Relaxed structures: P-3m1 BaMg2Bi2(0001) on F-43m ZnTe(110)

5 cells of BaMg2Bi2(0001) on 4 of ZnTe(110), with [1-100] along [1-10]; the film is strained by +2.2% and +0.2% in the plane and −0.7% along its normal. The learned potential PET-MAD placed the film on the substrate, for up to three pairs of terminations. DFT then relaxed up to 6 Å on each side of the interface, with the rest of the substrate held and the rest of the film rigid, and the same atoms of each slab alone.

The interface (15 Ba, 30 Bi, 30 Mg, 36 Te and 36 Zn atoms), relaxed in r2SCAN+rVV10:
147
Lattice="-8.606 0 0 -4.303 -12.1707 0 0 0 56" pbc="T T F"
Te -10.761 -7.771 7.021
Te -6.458 -7.771 7.021
Te -6.458 -1.685 7.021
Te -2.155 -1.685 7.021
Zn -8.611 -6.551 7.749
Zn -4.308 -6.551 7.749
Zn -8.611 -0.466 7.749
Zn -4.308 -0.466 7.749
Zn -10.759 -9.112 9.282
Zn -6.456 -9.112 9.282
Zn -6.456 -3.026 9.282
Zn -2.153 -3.026 9.282
Te -8.609 -10.642 9.386
Te -4.306 -10.642 9.386
Te -8.609 -4.557 9.386
Te -4.306 -4.557 9.386
Te -10.757 -7.623 11.49
Te -6.454 -7.623 11.49
Zn -8.605 -6.096 11.533
Zn -4.302 -6.096 11.533
Te -6.454 -1.538 11.49
Te -2.151 -1.538 11.49
Zn -8.605 -0.011 11.533
Zn -4.302 -0.011 11.533
Te -8.606 -10.649 13.656
Te -4.303 -10.649 13.656
Zn -10.758 -9.128 13.656
Zn -6.455 -9.128 13.656
Te -8.606 -4.564 13.656
Te -4.303 -4.564 13.656
Zn -6.455 -3.043 13.656
Zn -2.151 -3.043 13.656
Te -10.758 -7.607 15.808
Te -6.455 -7.607 15.808
Zn -8.606 -6.085 15.808
Zn -4.303 -6.085 15.808
Te -6.455 -1.521 15.808
Te -2.151 -1.521 15.808
Zn -4.303 0 15.808
Zn 0 0 15.808
Te -8.606 -10.649 17.959
Te -4.303 -10.649 17.959
Zn -10.758 -9.128 17.959
Zn -6.455 -9.128 17.959
Te -8.606 -4.564 17.959
Te -4.303 -4.564 17.959
Zn -6.455 -3.043 17.959
Zn -2.151 -3.043 17.959
Te -10.74 -7.595 20.078
Te -6.462 -7.557 20.062
Zn -4.283 -6.079 20.137
Te -6.447 -1.533 20.091
Te -2.16 -1.497 20.081
Zn -8.597 -0.032 20.059
Zn -8.616 -12.14 20.16
Zn -8.618 -6.031 20.18
Zn -6.464 -9.119 22.149
Te -4.311 -10.617 22.162
Zn -10.732 -9.123 22.201
Zn -6.469 -3.171 22.158
Zn -2.115 -3.018 22.198
Te -4.251 -4.541 22.287
Te -8.58 -10.64 22.359
Te -8.643 -4.612 22.423
Zn -8.649 -0.382 23.834
Te -6.395 -7.543 24.23
Te -6.397 -1.515 24.188
Te -10.922 -7.659 24.331
Te -2.168 -1.655 24.493
Zn -8.585 -12.117 24.606
Zn -8.674 -6.371 24.63
Zn -4.339 -5.835 24.61
Mg -10.341 -9.08 26.713
Mg -1.548 -4.022 26.672
Mg -5.95 -7.095 26.926
Mg -6.043 -2.061 26.859
Mg -5.827 -11.789 26.957
Bi -4.413 -4.532 27.154
Bi -8.78 -11.603 27.325
Bi -8.801 -6.59 27.518
Bi -4.454 -9.382 27.784
Bi -8.721 -1.939 27.998
Ba -11.556 -11.676 29.849
Ba -7.334 -9.261 29.777
Ba -3.021 -6.821 29.757
Ba -7.273 -4.419 29.831
Ba -3.034 -1.975 29.799
Bi -5.854 -11.699 31.957
Bi -10.157 -9.265 31.957
Bi -5.854 -6.831 31.957
Bi -10.157 -4.397 31.957
Bi -5.854 -1.963 31.957
Mg -8.713 -11.7 32.876
Mg -4.41 -9.265 32.876
Mg -8.713 -6.831 32.876
Mg -4.41 -4.397 32.876
Mg -8.713 -1.963 32.876
Mg -5.862 -11.7 34.897
Mg -10.165 -9.266 34.897
Mg -5.862 -6.832 34.897
Mg -1.559 -4.398 34.897
Mg -5.862 -1.964 34.897
Bi -8.723 -11.699 35.816
Bi -4.42 -9.265 35.816
Bi -8.723 -6.831 35.816
Bi -4.42 -4.397 35.816
Bi -8.723 -1.963 35.816
Ba -11.591 -11.7 37.981
Ba -7.288 -9.266 37.981
Ba -2.985 -6.831 37.981
Ba -7.288 -4.397 37.981
Ba -2.985 -1.963 37.981
Bi -5.854 -11.699 40.145
Bi -10.157 -9.265 40.145
Bi -5.854 -6.831 40.145
Bi -10.157 -4.397 40.145
Bi -5.854 -1.963 40.145
Mg -8.713 -11.7 41.063
Mg -4.41 -9.265 41.063
Mg -8.713 -6.831 41.063
Mg -4.41 -4.397 41.063
Mg -8.713 -1.963 41.063
Mg -5.862 -11.7 43.085
Mg -10.165 -9.266 43.085
Mg -5.862 -6.832 43.085
Mg -1.559 -4.398 43.085
Mg -5.862 -1.964 43.085
Bi -8.723 -11.699 44.003
Bi -4.42 -9.265 44.003
Bi -8.723 -6.831 44.003
Bi -4.42 -4.397 44.003
Bi -8.723 -1.963 44.003
Ba -11.577 -11.699 46.187
Ba -7.274 -9.265 46.187
Ba -2.971 -6.831 46.187
Ba -7.274 -4.397 46.187
Ba -2.971 -1.963 46.187
Bi -5.844 -11.705 48.464
Bi -10.147 -9.271 48.464
Bi -5.844 -6.837 48.464
Bi -10.147 -4.402 48.464
Bi -5.844 -1.968 48.464
Mg -8.701 -11.702 48.983
Mg -4.398 -9.268 48.983
Mg -8.701 -6.833 48.983
Mg -4.398 -4.399 48.983
Mg -8.701 -1.965 48.983

The strained slab of P-3m1 BaMg2Bi2(0001) alone (15 Ba, 30 Bi and 30 Mg atoms), relaxed in r2SCAN+rVV10:
75
Lattice="-8.606 0 0 -4.303 -12.1707 0 0 0 35.84" pbc="T T F"
Mg -5.883 -11.714 6.894
Mg -10.187 -9.28 6.893
Mg -5.883 -6.845 6.893
Mg -1.581 -4.411 6.894
Mg -5.883 -1.976 6.895
Bi -8.741 -11.713 7.445
Bi -4.439 -9.278 7.442
Bi -8.741 -6.845 7.442
Bi -4.438 -4.41 7.445
Bi -8.742 -1.977 7.445
Ba -11.607 -11.713 9.735
Ba -7.304 -9.279 9.735
Ba -3.002 -6.845 9.736
Ba -7.305 -4.41 9.735
Ba -3.001 -1.976 9.736
Bi -5.855 -11.713 11.899
Bi -10.158 -9.279 11.899
Bi -5.855 -6.845 11.899
Bi -10.158 -4.411 11.899
Bi -5.855 -1.977 11.899
Mg -8.714 -11.714 12.818
Mg -4.411 -9.279 12.818
Mg -8.714 -6.845 12.818
Mg -4.411 -4.411 12.818
Mg -8.714 -1.977 12.818
Mg -5.863 -11.714 14.839
Mg -10.166 -9.28 14.839
Mg -5.863 -6.846 14.839
Mg -1.56 -4.412 14.839
Mg -5.863 -1.978 14.839
Bi -8.724 -11.713 15.758
Bi -4.421 -9.279 15.758
Bi -8.724 -6.845 15.758
Bi -4.421 -4.411 15.758
Bi -8.724 -1.977 15.758
Ba -11.592 -11.714 17.924
Ba -7.289 -9.28 17.924
Ba -2.986 -6.845 17.924
Ba -7.289 -4.411 17.924
Ba -2.986 -1.977 17.924
Bi -5.855 -11.713 20.087
Bi -10.158 -9.279 20.087
Bi -5.855 -6.845 20.087
Bi -10.158 -4.411 20.087
Bi -5.855 -1.977 20.087
Mg -8.714 -11.714 21.006
Mg -4.411 -9.279 21.006
Mg -8.714 -6.845 21.006
Mg -4.411 -4.411 21.006
Mg -8.714 -1.977 21.006
Mg -5.863 -11.714 23.027
Mg -10.166 -9.28 23.027
Mg -5.863 -6.846 23.027
Mg -1.56 -4.412 23.027
Mg -5.863 -1.978 23.027
Bi -8.724 -11.713 23.946
Bi -4.421 -9.279 23.946
Bi -8.724 -6.845 23.946
Bi -4.421 -4.411 23.946
Bi -8.724 -1.977 23.946
Ba -11.579 -11.713 26.13
Ba -7.276 -9.279 26.13
Ba -2.973 -6.845 26.13
Ba -7.276 -4.411 26.13
Ba -2.973 -1.977 26.13
Bi -5.845 -11.719 28.407
Bi -10.148 -9.285 28.407
Bi -5.845 -6.851 28.407
Bi -10.148 -4.416 28.407
Bi -5.845 -1.982 28.407
Mg -8.702 -11.716 28.925
Mg -4.399 -9.281 28.925
Mg -8.702 -6.847 28.925
Mg -4.399 -4.413 28.925
Mg -8.702 -1.979 28.925
